Relaxed structures: Pnma Ca2Ge(100) on P-3m1 ZrSe2(0001)

2 cells of Ca2Ge(100) on 7 of ZrSe2(0001), with [010] along [5-4-10]; the film is strained by +4.1% and −3.4% in the plane and −0.2% along its normal. The learned potential PET-MAD placed the film on the substrate, for up to three pairs of terminations. DFT then relaxed up to 6 Å on each side of the interface, with the rest of the substrate held and the rest of the film rigid, and the same atoms of each slab alone.

The strained slab of Pnma Ca2Ge(100) alone (48 Ca and 24 Ge atoms), relaxed in r2SCAN+rVV10:
72
Lattice="-1.898 9.862 0 -7.5918 -6.5747 0 0 0 35.84" pbc="T T F"
Ca -7.006 -0.486 6.974
Ca -7.955 4.448 6.975
Ca -3.477 0.191 7.488
Ca -4.426 5.124 7.489
Ge -4.844 -2.628 8.068
Ge -5.795 2.302 8.071
Ge -0.905 0.694 8.627
Ge -1.853 5.621 8.627
Ca -7.655 -3.165 9.157
Ca -8.611 1.765 9.151
Ca -3.377 2.767 10.072
Ca -4.333 7.698 10.076
Ca -6.006 -0.287 10.431
Ca -6.953 4.632 10.432
Ca -0.864 0.698 11.565
Ca -1.813 5.63 11.565
Ge -7.43 -3.121 12.199
Ge -8.378 1.811 12.196
Ge -3.648 0.16 12.26
Ge -4.597 5.091 12.26
Ca -4.653 -2.593 12.915
Ca -5.602 2.338 12.915
Ca -2.228 2.998 13.982
Ca -3.177 7.929 13.982
Ca -7.159 -0.522 14.234
Ca -8.108 4.409 14.234
Ca -3.784 0.14 15.301
Ca -4.733 5.072 15.301
Ge -4.783 -2.614 15.953
Ge -5.732 2.317 15.953
Ge -0.989 0.675 16.064
Ge -1.938 5.606 16.064
Ca -7.577 -3.148 16.715
Ca -8.526 1.783 16.715
Ca -3.359 2.764 17.785
Ca -4.308 7.695 17.785
Ca -6.02 -0.292 18.034
Ca -6.969 4.639 18.034
Ca -0.855 0.692 19.102
Ca -1.804 5.623 19.102
Ge -7.445 -3.128 19.759
Ge -8.394 1.803 19.759
Ge -3.648 0.16 19.862
Ge -4.597 5.091 19.862
Ca -4.653 -2.593 20.517
Ca -5.602 2.338 20.517
Ca -2.228 2.998 21.584
Ca -3.177 7.929 21.584
Ca -7.159 -0.522 21.835
Ca -8.108 4.409 21.835
Ca -3.784 0.14 22.903
Ca -4.733 5.072 22.903
Ge -4.783 -2.614 23.555
Ge -5.732 2.317 23.555
Ge -0.989 0.675 23.666
Ge -1.938 5.606 23.666
Ca -7.573 -3.153 24.25
Ca -8.522 1.778 24.25
Ca -3.364 2.775 25.389
Ca -4.313 7.706 25.389
Ca -6.007 -0.292 25.728
Ca -6.956 4.638 25.728
Ca -0.762 0.719 26.661
Ca -1.711 5.65 26.661
Ge -7.507 -3.135 27.187
Ge -8.456 1.796 27.187
Ge -3.574 0.177 27.771
Ge -4.523 5.108 27.771
Ca -4.926 -2.645 28.299
Ca -5.875 2.286 28.299
Ca -2.352 2.963 28.845
Ca -3.301 7.894 28.845
